Relaxed surfaces of NaGa3Te5 (P213)

Miller indices refer to the conventional cell with roughly a = 10.3 Å. A slab's termination, or an adsorbate's site, needn't be the most stable one. Unless it was free, the lattice is the bulk crystal's, which may come from another functional.

A (110) slab (24 Ga, 8 Na and 40 Te atoms), relaxed in r2SCAN+rVV10 with the first 34 atoms held:
72
Lattice="10.2603 0 0 0 14.5103 0 0 0 30.4013" pbc="T T F"
Ga 9.123 9.034 12.145
Te 8.042 11.388 12.237
Te 4.674 13.769 12.155
Te 7.086 7.255 12.525
Te 5.661 3.628 12.637
Ga 9.831 13.232 12.646
Ga 8.075 4.735 12.886
Te 8.305 0.862 13.387
Na 1.389 5.592 13.387
Te 4.6 10.132 13.387
Te 2.218 2.478 13.892
Te 0.456 8.487 14.128
Ga 2.185 10.382 14.495
Te 1.17 12.774 14.633
Ga 5.559 7.996 14.665
Na 3.741 0 15.05
Te 3.96 6.009 15.123
Te 9.09 4.874 15.278
Na 8.872 10.883 15.351
Ga 0.429 2.887 15.736
Te 6.3 12.619 15.768
Ga 7.315 0.501 15.907
Te 5.586 2.396 16.273
Te 7.349 8.405 16.509
Te 9.73 0.75 17.014
Na 6.519 5.291 17.014
Te 3.175 10.021 17.014
Ga 2.945 6.147 17.515
Te 0.531 7.255 17.765
Ga 4.701 12.161 17.755
Te 1.956 3.628 17.876
Te 9.804 11.624 18.246
Te 2.912 14.005 18.164
Ga 3.993 1.848 18.256
Te 3.677 13.434 7.918
Na 8.499 3.729 8.457
Te 6.127 5.54 8.469
Ga 4.517 1.043 8.978
Te 5.478 9.632 9.105
Te 7.092 1.098 9.212
Te 2.949 3.001 9.613
Ga 7.049 7.678 9.653
Te 9.579 8.079 9.746
Na 6.46 12.463 9.716
Ga 2.825 13.097 10.38
Ga 4.645 4.93 10.494
Te 0.492 14.458 10.482
Te 1.743 10.774 10.646
Te 9.881 4.387 11.02
Te 2.87 6.74 10.98
Ga 3.782 9.18 10.994
Ga 1.05 2.275 11.594
Ga 6.32 1.231 11.713
Ga 1.19 9.652 18.688
Ga 6.18 8.607 18.808
Ga 8.912 1.703 19.408
Te 8 4.142 19.421
Te 4.751 6.496 19.382
Te 6.874 0.109 19.756
Ga 9.775 5.953 19.907
Te 5.623 10.935 19.919
Ga 7.955 12.296 20.021
Te 4.449 2.803 20.655
Ga 1.919 3.205 20.748
Na 1.33 12.93 20.686
Te 8.08 7.882 20.788
Te 1.962 9.785 21.19
Te 0.348 1.251 21.296
Ga 9.647 9.84 21.424
Te 0.997 5.343 21.932
Na 3.369 7.154 21.944
Te 8.807 11.959 22.483

A (111) slab (24 Ga, 8 Na and 40 Te atoms), relaxed in r2SCAN+rVV10 with the first 30 atoms held:
72
Lattice="14.5103 0 0 7.2551 12.5663 0 0 0 25.936" pbc="T T F"
Na 16.174 3.228 10.748
Na 9.219 9.511 10.748
Na 18.138 12.393 10.748
Te 2.381 0.047 10.815
Te 13.279 2.039 10.815
Te 6.105 10.48 10.815
Te 8.992 2.33 11.64
Te 4.778 3.614 11.64
Te 7.996 6.622 11.64
Ga 4.368 1.088 12.112
Ga 11.384 3.239 12.112
Ga 6.014 8.239 12.112
Te 11.633 5.85 12.602
Te 18.138 7.15 12.602
Te 13.76 12.133 12.602
Te 14.51 8.378 13.334
Na 7.255 4.189 13.465
Te 15.756 4.325 13.651
Te 10.378 9.325 13.651
Te 17.397 11.483 13.651
Te 0 0 13.827
Ga 13.77 5.895 14.2
Ga 17.03 8.977 14.2
Ga 12.731 10.26 14.2
Te 3.628 1.099 14.741
Te 11.745 2.592 14.741
Te 6.393 8.875 14.741
Ga 15.618 2.116 15.018
Ga 8.533 10.549 15.018
Ga 19.379 12.468 15.018
Te 0 0 7.302
Te 10.287 1.015 7.535
Te 2.991 3.15 7.535
Te 8.488 8.401 7.535
Na 14.51 8.378 7.73
Te 7.255 4.189 7.904
Ga 2.244 0.979 8.481
Ga 12.54 1.454 8.481
Ga 6.981 10.133 8.481
Te 6.414 0.404 8.674
Te 10.954 5.352 8.674
Te 4.398 6.81 8.674
Ga 8.378 2.077 9.108
Ga 4.865 4.273 9.108
Ga 8.523 6.217 9.108
Te 14.969 5.898 9.566
Te 12.134 9.22 9.566
Te 16.428 10.015 9.566
Ga 12.568 6.71 10.242
Ga 16.926 7.53 10.242
Ga 14.037 10.894 10.242
Te 7.749 1.72 15.561
Te 4.87 4.995 15.561
Te 9.146 5.851 15.561
Ga 5.434 2.598 16.379
Ga 9.543 3.407 16.379
Ga 6.788 6.561 16.379
Te 13.294 6.165 16.723
Te 17.035 8.431 16.723
Te 13.202 10.537 16.723
Na 16.467 5.269 16.813
Na 10.839 8.237 16.813
Na 16.224 11.627 16.813
Ga 12.927 3.613 17.126
Ga 19.428 9.389 17.126
Ga 11.175 12.131 17.126
Te 15.179 2.403 17.541
Te 9.002 10.786 17.541
Te 19.35 11.944 17.541
Te 4.439 1.647 18.555
Te 10.865 3.021 18.555
Te 6.462 7.899 18.555

A (111) slab (24 Ga, 8 Na and 40 Te atoms), relaxed in r2SCAN+rVV10 with the first 27 atoms held:
72
Lattice="14.5103 0 0 7.2551 12.5663 0 0 0 26.7988" pbc="T T F"
Te 8.992 2.33 11.64
Te 4.778 3.614 11.64
Te 7.996 6.622 11.64
Ga 4.368 1.088 12.112
Ga 11.384 3.239 12.112
Ga 6.014 8.239 12.112
Te 11.633 5.85 12.602
Te 18.138 7.15 12.602
Te 13.76 12.133 12.602
Te 14.51 8.378 13.334
Na 7.255 4.189 13.465
Te 15.756 4.325 13.651
Te 10.378 9.325 13.651
Te 17.397 11.483 13.651
Te 0 0 13.827
Ga 13.77 5.895 14.2
Ga 17.03 8.977 14.2
Ga 12.731 10.26 14.2
Te 3.628 1.099 14.741
Te 11.745 2.592 14.741
Te 6.393 8.875 14.741
Ga 15.618 2.116 15.018
Ga 8.533 10.549 15.018
Ga 19.379 12.468 15.018
Te 7.76 1.713 15.529
Te 4.859 4.989 15.529
Te 9.146 5.864 15.529
Te 0 0 7.378
Te 10.331 1.015 7.593
Te 2.968 3.112 7.593
Te 8.466 8.439 7.593
Te 7.255 4.189 7.907
Ga 2.206 0.974 8.605
Ga 12.563 1.423 8.605
Ga 6.996 10.169 8.605
Te 6.373 0.446 8.762
Te 10.938 5.296 8.762
Te 4.455 6.824 8.762
Ga 8.375 2.073 9.099
Ga 4.863 4.277 9.099
Ga 8.528 6.216 9.099
Te 14.964 5.904 9.54
Te 12.141 9.221 9.54
Te 16.426 10.008 9.54
Ga 12.609 6.757 10.175
Ga 16.864 7.541 10.175
Ga 14.058 10.834 10.175
Na 16.255 3.471 10.727
Na 9.388 9.32 10.727
Na 17.887 12.342 10.727
Te 13.372 2.079 10.897
Te 20.534 10.541 10.897
Te 9.625 12.512 10.897
Ga 5.44 2.601 16.357
Ga 9.538 3.411 16.357
Ga 6.787 6.555 16.357
Na 16.494 5.381 16.694
Te 13.333 6.183 16.743
Na 10.923 8.158 16.694
Te 16.999 8.455 16.743
Te 13.198 10.494 16.743
Na 16.113 11.594 16.694
Ga 12.868 3.658 17.092
Ga 19.418 9.315 17.092
Ga 11.245 12.159 17.092
Te 15.216 2.586 17.549
Te 9.142 10.662 17.549
Te 19.173 11.885 17.549
Te 4.473 1.644 18.569
Te 10.85 3.052 18.569
Te 6.442 7.87 18.569
Na 0 0 18.909
